Relaxed crystal structures

Cs2MoSe4 (Pnma), relaxed in r2SCAN+rVV10:
{"group": "Pnma", "cell": {"a": 10.345, "b": 7.435, "c": 13.045}, "sites": [["Cs", "4c", 0.0414, 0.25, 0.1616], ["Cs", "4c", 0.3403, 0.25, 0.896], ["Mo", "4c", 0.2488, 0.25, 0.5796], ["Se", "4c", 0.2088, 0.25, 0.4053], ["Se", "4c", 0.4698, 0.25, 0.6124], ["Se", "8d", 0.1551, 0.5014, 0.6519]]}

Na2WSe4 (Pnma), relaxed in r2SCAN+rVV10:
{"group": "Pnma", "cell": {"a": 13.768, "b": 8.828, "c": 6.642}, "sites": [["Na", "4a", 0, 0, 0], ["Na", "4c", 0.2282, 0.25, 0.5313], ["W", "4c", 0.4078, 0.25, 0.1179], ["Se", "4c", 0.4134, 0.25, 0.7705], ["Se", "4c", 0.5654, 0.25, 0.2458], ["Se", "8d", 0.3258, 0.0375, 0.2346]]}

Rb2MoSe4 (P21/m), relaxed in r2SCAN+rVV10:
{"group": "P2_1/m", "cell": {"a": 6.893, "b": 7.179, "c": 9.922, "beta": 110.42}, "sites": [["Rb", "2e", 0.8588, 0.25, 0.6103], ["Rb", "2e", 0.7033, 0.25, 0.0194], ["Mo", "2e", 0.3357, 0.25, 0.231], ["Se", "2e", 0.1756, 0.25, 0.9812], ["Se", "2e", 0.0932, 0.25, 0.3445], ["Se", "4f", 0.5462, 0.9921, 0.3013]]}

K2MoSe4 (P21/m), relaxed in r2SCAN+rVV10:
{"group": "P2_1/m", "cell": {"a": 6.757, "b": 7.064, "c": 9.556, "beta": 109.99}, "sites": [["K", "2e", 0.837, 0.25, 0.6023], ["K", "2e", 0.7023, 0.25, 0.0222], ["Mo", "2e", 0.3229, 0.25, 0.224], ["Se", "2e", 0.1607, 0.25, 0.966], ["Se", "2e", 0.0808, 0.25, 0.3471], ["Se", "4f", 0.5405, 0.99, 0.2953]]}

Cs2WTe4 (P21/m), relaxed in r2SCAN+rVV10:
{"group": "P2_1/m", "cell": {"a": 7.527, "b": 7.858, "c": 10.831, "beta": 110.08}, "sites": [["Cs", "2e", 0.8611, 0.25, 0.6166], ["Cs", "2e", 0.7043, 0.25, 0.0207], ["W", "2e", 0.3437, 0.25, 0.2344], ["Te", "2e", 0.1806, 0.25, 0.986], ["Te", "2e", 0.1019, 0.25, 0.3488], ["Te", "4f", 0.5538, 0.9924, 0.3048]]}

K2MoSe4 (Pnma), relaxed in r2SCAN+rVV10:
{"group": "Pnma", "cell": {"a": 18.257, "b": 7.08, "c": 6.673}, "sites": [["K", "4c", 0.3036, 0.25, 0.4656], ["K", "4c", 0.0102, 0.25, 0.6901], ["Mo", "4c", 0.1106, 0.25, 0.2134], ["Se", "4c", 0.9836, 0.25, 0.1766], ["Se", "4c", 0.1713, 0.25, 0.9096], ["Se", "8d", 0.146, 0.9902, 0.3993]]}

Rb2MoSe4 (Pnma), relaxed in r2SCAN+rVV10:
{"group": "Pnma", "cell": {"a": 18.907, "b": 7.183, "c": 6.834}, "sites": [["Rb", "4c", 0.3082, 0.25, 0.4452], ["Rb", "4c", 0.0102, 0.25, 0.6929], ["Mo", "4c", 0.1136, 0.25, 0.2202], ["Se", "4c", 0.9908, 0.25, 0.1829], ["Se", "4c", 0.1713, 0.25, 0.922], ["Se", "8d", 0.1475, 0.9919, 0.399]]}

K2WSe4 (Pnma), relaxed in HSE06:
{"group": "Pnma", "cell": {"a": 9.984, "b": 7.253, "c": 12.811}, "sites": [["K", "4c", 0.0529, 0.25, 0.1538], ["K", "4c", 0.3464, 0.25, 0.8839], ["W", "4c", 0.2515, 0.25, 0.5636], ["Se", "4c", 0.2267, 0.25, 0.3839], ["Se", "4c", 0.4764, 0.25, 0.6115], ["Se", "8d", 0.1468, 0.5062, 0.6317]]}
